Relaxed structures from a DFT study of NbH3Cp adsorbed on Si-terminated NbSi2(10-12)

They can include metastable forms and reference structures, such as a clean host or a free molecule. Learned potentials proposed many of the starting structures, and made any amorphous part.

A slab (C5H8Nb28Si60), relaxed in rev-vdW-DF2 with the first 45 atoms held:
101
Lattice="14.3393 0 0 -4.658 10.7008 0 0 0 25" pbc="T T F"
Si 10.837 1.617 6
Si 6.56 2.243 6.037
Si -0.275 5.184 6
Si 9.787 5.81 6.037
Si 2.952 8.751 6
Si -1.325 9.377 6.037
Si 13.782 0.504 6.487
Si 2.67 4.071 6.487
Si 5.897 7.638 6.487
Nb 8.364 0.541 6.881
Si 4.105 1.081 6.863
Nb 11.592 4.108 6.881
Si 7.332 4.648 6.863
Nb 0.479 7.674 6.881
Si 10.559 8.215 6.863
Nb 0.284 2.986 7.313
Nb 3.511 6.553 7.313
Nb 6.738 10.12 7.313
Nb 1.702 0.082 7.744
Nb 4.929 3.648 7.744
Nb 8.156 7.215 7.744
Si 9.119 3.031 7.763
Si -1.993 6.598 7.763
Si 1.234 10.165 7.763
Si 12.238 1.901 8.138
Si 1.126 5.468 8.138
Si 4.353 9.035 8.138
Si 6.803 2.023 8.588
Si 2.526 2.649 8.626
Si 10.03 5.59 8.588
Si 5.753 6.216 8.626
Si -1.082 9.157 8.588
Si 8.981 9.783 8.626
Si 9.748 0.911 9.076
Si -1.364 4.478 9.076
Si 1.863 8.045 9.076
Nb 4.331 0.947 9.47
Si 0.071 1.487 9.451
Nb 7.558 4.514 9.47
Si 3.298 5.054 9.451
Nb 10.785 8.081 9.47
Si 6.525 8.621 9.451
Nb 10.589 3.393 9.901
Nb -0.523 6.96 9.901
Nb 2.704 10.526 9.901
Nb 12.001 0.49 10.326
Si 5.084 3.437 10.318
Nb 0.897 4.054 10.31
Si 8.281 6.981 10.305
Nb 4.109 7.629 10.306
Si -2.778 10.575 10.341
Si 8.212 2.305 10.693
Si 11.457 5.853 10.704
Si 0.352 9.416 10.707
Si 9.27 9.572 11.042
Si 2.738 2.444 11.245
Si 12.851 3.024 11.186
Si 1.724 6.625 11.174
Si 4.949 10.179 11.159
Si 5.945 6.017 11.272
Si 5.726 1.336 11.691
Si 8.939 4.89 11.702
Si -2.217 8.458 11.676
Nb 0.304 1.289 12.099
Nb 3.53 4.952 12.058
Nb 6.81 8.533 12.076
Si 10.352 1.972 12.152
Si -0.627 5.455 12.188
Si 2.567 9.015 12.187
Nb 3.43 0.204 12.41
Nb 6.589 3.775 12.389
Nb 9.777 7.304 12.398
Nb 11.206 4.442 12.844
Nb 7.979 0.911 12.853
Si 1.155 3.811 12.939
Si 4.426 7.427 12.944
Nb 0.03 8.078 12.895
Si 12.039 0.394 13.01
Si 4.227 2.638 13.209
Si 7.428 6.151 13.239
H 1.742 0.42 13.431
Si 9.11 9.593 13.378
Si 12.886 2.691 13.622
Si 8.926 3.344 13.648
Si 1.695 6.246 13.589
Si -2.217 6.758 13.637
Si 5.049 9.889 13.584
Si 1.152 10.457 13.614
H -1.07 9.665 13.94
H 10.611 7.594 14.258
Nb -2.911 9.305 14.32
H 1.149 1.168 15.924
C 1.4 0.131 16.136
H 3.638 0.164 16.187
C -4.19 9.765 16.311
H 9.066 9.858 16.334
C -1.945 10.302 16.273
C -3.445 8.571 16.542
C -2.058 8.9 16.514
H 10.477 7.582 16.711
H -1.234 8.209 16.665

A slab (C5H8Nb28Si60), relaxed in rev-vdW-DF2 with the first 45 atoms held:
101
Lattice="14.3393 0 0 -4.658 10.7008 0 0 0 25" pbc="T T F"
Si 10.837 1.617 6
Si 6.56 2.243 6.037
Si -0.275 5.184 6
Si 9.787 5.81 6.037
Si 2.952 8.751 6
Si -1.325 9.377 6.037
Si 13.782 0.504 6.487
Si 2.67 4.071 6.487
Si 5.897 7.638 6.487
Nb 8.364 0.541 6.881
Si 4.105 1.081 6.863
Nb 11.592 4.108 6.881
Si 7.332 4.648 6.863
Nb 0.479 7.674 6.881
Si 10.559 8.215 6.863
Nb 0.284 2.986 7.313
Nb 3.511 6.553 7.313
Nb 6.738 10.12 7.313
Nb 1.702 0.082 7.744
Nb 4.929 3.648 7.744
Nb 8.156 7.215 7.744
Si 9.119 3.031 7.763
Si -1.993 6.598 7.763
Si 1.234 10.165 7.763
Si 12.238 1.901 8.138
Si 1.126 5.468 8.138
Si 4.353 9.035 8.138
Si 6.803 2.023 8.588
Si 2.526 2.649 8.626
Si 10.03 5.59 8.588
Si 5.753 6.216 8.626
Si -1.082 9.157 8.588
Si 8.981 9.783 8.626
Si 9.748 0.911 9.076
Si -1.364 4.478 9.076
Si 1.863 8.045 9.076
Nb 4.331 0.947 9.47
Si 0.071 1.487 9.451
Nb 7.558 4.514 9.47
Si 3.298 5.054 9.451
Nb 10.785 8.081 9.47
Si 6.525 8.621 9.451
Nb 10.589 3.393 9.901
Nb -0.523 6.96 9.901
Nb 2.704 10.526 9.901
Nb 11.995 0.493 10.304
Si 5.102 3.449 10.338
Nb 0.89 4.056 10.331
Si 8.309 6.995 10.32
Nb 4.122 7.622 10.309
Si -2.826 10.549 10.3
Si 8.226 2.293 10.711
Si 11.441 5.87 10.699
Si 0.348 9.419 10.704
Si 2.813 2.438 11.048
Si 12.835 3.039 11.159
Si 5.96 6.016 11.235
Si 1.734 6.598 11.19
Si 4.947 10.184 11.162
Si 9.171 9.578 11.264
Si 5.69 1.35 11.685
Si 8.949 4.893 11.696
Si -2.184 8.451 11.712
Nb 0.358 1.389 12.079
Nb 3.524 4.862 12.092
Nb 6.754 8.523 12.055
Si 10.452 1.876 12.179
Si -0.748 5.525 12.163
Si 2.57 9.042 12.225
Nb 3.321 0.171 12.377
Nb 6.635 3.8 12.418
Nb 9.814 7.34 12.393
Nb 0.081 7.989 12.848
Si 12.313 0.284 12.938
Nb 7.933 0.916 12.884
Nb 11.194 4.461 12.855
Si 4.355 7.373 12.937
Si 0.97 3.933 13.009
Si 7.463 6.23 13.182
Si -3.703 9.722 13.232
Si 2.711 2.414 13.392
H 4.888 4.001 13.41
Si 12.931 2.741 13.582
Si 9.002 3.293 13.608
Si 1.756 6.236 13.623
Si -2.197 6.889 13.646
Si 4.93 9.797 13.57
Si 0.883 10.354 13.567
H 6.607 3.235 14.253
H 6.551 0.845 14.412
Nb 5.06 2.228 14.353
H 4.135 4.61 16.061
C 3.592 2.435 16.242
H 2.505 2.451 16.198
C 4.449 3.582 16.225
H 4.055 0.258 16.541
C 4.406 1.283 16.465
C 5.779 3.143 16.464
H 6.661 3.775 16.517
C 5.755 1.727 16.601
H 6.618 1.093 16.787

A slab (C5H8Nb28Si60), relaxed in rev-vdW-DF2 with the first 45 atoms held:
101
Lattice="14.3393 0 0 -4.658 10.7008 0 0 0 25" pbc="T T F"
Si 10.837 1.617 6
Si 6.56 2.243 6.037
Si -0.275 5.184 6
Si 9.787 5.81 6.037
Si 2.952 8.751 6
Si -1.325 9.377 6.037
Si 13.782 0.504 6.487
Si 2.67 4.071 6.487
Si 5.897 7.638 6.487
Nb 8.364 0.541 6.881
Si 4.105 1.081 6.863
Nb 11.592 4.108 6.881
Si 7.332 4.648 6.863
Nb 0.479 7.674 6.881
Si 10.559 8.215 6.863
Nb 0.284 2.986 7.313
Nb 3.511 6.553 7.313
Nb 6.738 10.12 7.313
Nb 1.702 0.082 7.744
Nb 4.929 3.648 7.744
Nb 8.156 7.215 7.744
Si 9.119 3.031 7.763
Si -1.993 6.598 7.763
Si 1.234 10.165 7.763
Si 12.238 1.901 8.138
Si 1.126 5.468 8.138
Si 4.353 9.035 8.138
Si 6.803 2.023 8.588
Si 2.526 2.649 8.626
Si 10.03 5.59 8.588
Si 5.753 6.216 8.626
Si -1.082 9.157 8.588
Si 8.981 9.783 8.626
Si 9.748 0.911 9.076
Si -1.364 4.478 9.076
Si 1.863 8.045 9.076
Nb 4.331 0.947 9.47
Si 0.071 1.487 9.451
Nb 7.558 4.514 9.47
Si 3.298 5.054 9.451
Nb 10.785 8.081 9.47
Si 6.525 8.621 9.451
Nb 10.589 3.393 9.901
Nb -0.523 6.96 9.901
Nb 2.704 10.526 9.901
Nb 12.004 0.493 10.303
Si 5.1 3.424 10.319
Si 8.314 6.992 10.326
Nb 4.119 7.614 10.308
Si -2.81 10.571 10.329
Nb 0.895 4.042 10.379
Si 8.201 2.308 10.711
Si 11.445 5.87 10.71
Si 0.342 9.423 10.708
Si 2.786 2.411 11.164
Si 12.831 3.107 11.21
Si 5.979 6.002 11.242
Si 1.72 6.625 11.192
Si 4.951 10.194 11.171
Si 9.158 9.579 11.278
Si 8.907 4.903 11.716
Si -2.154 8.438 11.712
Si 5.681 1.328 11.772
Nb 3.577 4.97 12.008
Nb 6.762 8.51 12.042
Nb 0.263 1.376 12.078
Si 10.425 1.904 12.174
Si -0.692 5.458 12.186
Si 2.601 9.003 12.174
Nb 3.372 0.182 12.407
Nb 6.56 3.771 12.426
Nb 9.806 7.339 12.418
Si 12.209 0.196 12.935
Nb 7.963 0.878 12.86
Nb 11.157 4.464 12.865
Nb 0.092 7.978 12.86
Si 4.392 7.339 12.952
Si 1.462 3.647 13.052
Si 7.404 6.198 13.23
Si 3.995 2.688 13.282
Si -3.639 9.773 13.257
Si 12.597 2.502 13.572
Si 8.89 3.291 13.591
Si 1.629 6.04 13.567
Si -2.191 6.845 13.615
Si 4.91 9.712 13.563
Si 1.112 10.309 13.586
H 0.215 1.356 14.037
H 3.308 0.145 14.382
Nb 1.969 1.414 14.604
H -3.505 10.246 14.806
H 1.06 4.071 16.026
C 1.453 3.087 16.274
H 3.673 3.421 16.298
C 2.831 2.744 16.419
H -0.41 1.867 16.558
C 0.677 1.927 16.568
C 2.902 1.374 16.812
C 1.574 0.874 16.911
H 3.814 0.81 16.995
H -3.364 10.565 17.2

A slab (C5H8Nb28Si60), relaxed in rev-vdW-DF2 with the first 45 atoms held:
101
Lattice="14.3393 0 0 -4.658 10.7008 0 0 0 25" pbc="T T F"
Si 10.837 1.617 6
Si 6.56 2.243 6.037
Si -0.275 5.184 6
Si 9.787 5.81 6.037
Si 2.952 8.751 6
Si -1.325 9.377 6.037
Si 13.782 0.504 6.487
Si 2.67 4.071 6.487
Si 5.897 7.638 6.487
Nb 8.364 0.541 6.881
Si 4.105 1.081 6.863
Nb 11.592 4.108 6.881
Si 7.332 4.648 6.863
Nb 0.479 7.674 6.881
Si 10.559 8.215 6.863
Nb 0.284 2.986 7.313
Nb 3.511 6.553 7.313
Nb 6.738 10.12 7.313
Nb 1.702 0.082 7.744
Nb 4.929 3.648 7.744
Nb 8.156 7.215 7.744
Si 9.119 3.031 7.763
Si -1.993 6.598 7.763
Si 1.234 10.165 7.763
Si 12.238 1.901 8.138
Si 1.126 5.468 8.138
Si 4.353 9.035 8.138
Si 6.803 2.023 8.588
Si 2.526 2.649 8.626
Si 10.03 5.59 8.588
Si 5.753 6.216 8.626
Si -1.082 9.157 8.588
Si 8.981 9.783 8.626
Si 9.748 0.911 9.076
Si -1.364 4.478 9.076
Si 1.863 8.045 9.076
Nb 4.331 0.947 9.47
Si 0.071 1.487 9.451
Nb 7.558 4.514 9.47
Si 3.298 5.054 9.451
Nb 10.785 8.081 9.47
Si 6.525 8.621 9.451
Nb 10.589 3.393 9.901
Nb -0.523 6.96 9.901
Nb 2.704 10.526 9.901
Nb 11.997 0.493 10.319
Si 5.087 3.425 10.316
Si 8.317 6.982 10.316
Nb 4.124 7.612 10.345
Si -2.823 10.544 10.313
Nb 0.897 4.098 10.431
Si 8.233 2.317 10.69
Si 11.41 5.877 10.706
Si 0.314 9.423 10.743
Si 2.796 2.407 11.115
Si 4.958 10.181 11.136
Si 12.851 3.087 11.213
Si 6 5.959 11.174
Si 1.761 6.683 11.192
Si 9.179 9.547 11.239
Si 5.72 1.308 11.667
Si 8.918 4.894 11.715
Si -2.178 8.455 11.732
Nb 3.58 4.933 12.012
Nb 6.769 8.493 12.029
Nb 0.279 1.342 12.059
Si -0.813 5.487 12.116
Si 2.526 9.03 12.06
Si 10.444 1.919 12.207
Nb 3.3 0.229 12.414
Nb 6.575 3.75 12.406
Nb 9.803 7.33 12.413
Nb 7.957 0.888 12.854
Nb 11.161 4.458 12.877
Nb 0.133 8.002 12.929
Si 12.205 0.26 12.956
Si 4.583 7.258 12.98
Si 1.671 3.265 13.147
Si 4.17 2.643 13.244
Si 7.355 6.192 13.224
Si -3.716 9.742 13.22
Si 1.308 5.599 13.301
Si 5.165 9.876 13.533
Si 12.756 2.6 13.602
Si 8.889 3.295 13.608
Si -2.214 6.88 13.643
Si 0.794 10.493 13.637
H 3.654 7.614 14.309
H 1.403 7.952 14.432
H 7.802 0.407 14.722
Nb 2.803 9.276 14.748
H 3.82 7.026 16.656
C 3.373 8.015 16.726
H 1.18 7.562 16.782
C 1.98 8.297 16.803
C 4.082 9.253 16.779
H 5.162 9.371 16.784
C 1.815 9.708 16.887
C 3.118 10.299 16.885
H 7.994 0.658 16.979
H 0.871 10.239 16.976

A slab (C5H8Nb28Si60), relaxed in rev-vdW-DF2 with the first 45 atoms held:
101
Lattice="14.3393 0 0 -4.658 10.7008 0 0 0 25" pbc="T T F"
Si 10.837 1.617 6
Si 6.56 2.243 6.037
Si -0.275 5.184 6
Si 9.787 5.81 6.037
Si 2.952 8.751 6
Si -1.325 9.377 6.037
Si 13.782 0.504 6.487
Si 2.67 4.071 6.487
Si 5.897 7.638 6.487
Nb 8.364 0.541 6.881
Si 4.105 1.081 6.863
Nb 11.592 4.108 6.881
Si 7.332 4.648 6.863
Nb 0.479 7.674 6.881
Si 10.559 8.215 6.863
Nb 0.284 2.986 7.313
Nb 3.511 6.553 7.313
Nb 6.738 10.12 7.313
Nb 1.702 0.082 7.744
Nb 4.929 3.648 7.744
Nb 8.156 7.215 7.744
Si 9.119 3.031 7.763
Si -1.993 6.598 7.763
Si 1.234 10.165 7.763
Si 12.238 1.901 8.138
Si 1.126 5.468 8.138
Si 4.353 9.035 8.138
Si 6.803 2.023 8.588
Si 2.526 2.649 8.626
Si 10.03 5.59 8.588
Si 5.753 6.216 8.626
Si -1.082 9.157 8.588
Si 8.981 9.783 8.626
Si 9.748 0.911 9.076
Si -1.364 4.478 9.076
Si 1.863 8.045 9.076
Nb 4.331 0.947 9.47
Si 0.071 1.487 9.451
Nb 7.558 4.514 9.47
Si 3.298 5.054 9.451
Nb 10.785 8.081 9.47
Si 6.525 8.621 9.451
Nb 10.589 3.393 9.901
Nb -0.523 6.96 9.901
Nb 2.704 10.526 9.901
Nb 12.008 0.483 10.305
Si 5.06 3.416 10.31
Nb 0.883 4.062 10.304
Si 8.324 7.017 10.328
Nb 4.111 7.62 10.324
Si -2.798 10.568 10.315
Si 8.229 2.285 10.699
Si 11.46 5.854 10.703
Si 0.325 9.437 10.7
Si 6.043 6.011 11.05
Si 12.842 3.051 11.159
Si 1.716 6.608 11.165
Si 9.191 9.587 11.238
Si 4.963 10.149 11.185
Si 2.723 2.454 11.27
Si 5.708 1.33 11.713
Si 8.91 4.939 11.679
Si -2.153 8.471 11.682
Nb 0.308 1.389 12.056
Nb 3.586 4.965 12.077
Nb 6.76 8.425 12.092
Si 10.513 1.852 12.173
Si -0.675 5.455 12.196
Si 2.46 9.098 12.153
Nb 3.362 0.214 12.386
Nb 6.56 3.757 12.413
Nb 9.876 7.357 12.375
Nb 7.975 0.843 12.837
Si 12.287 0.226 12.94
Si 1.195 3.862 12.939
Nb 11.146 4.483 12.883
Nb 0.072 8.027 12.863
Si 4.139 7.51 13.009
Si 4.197 2.591 13.244
Si -3.648 9.773 13.195
Si 5.883 6.032 13.408
H 8.221 7.623 13.396
Si 8.876 3.16 13.487
Si 12.828 2.678 13.572
Si 1.799 6.297 13.592
Si -2.168 6.888 13.614
Si 4.98 9.79 13.622
Si 1.029 10.46 13.647
H 7.484 4.08 14.268
Nb 8.214 5.866 14.292
H 9.723 4.405 14.381
H 7.584 8.545 15.699
H 10.129 7.68 15.95
C 7.89 7.541 15.982
C 9.235 7.084 16.102
C 7.015 6.461 16.301
H 5.931 6.511 16.361
C 9.187 5.71 16.477
C 7.82 5.324 16.599
H 10.048 5.069 16.652
H 7.455 4.337 16.874
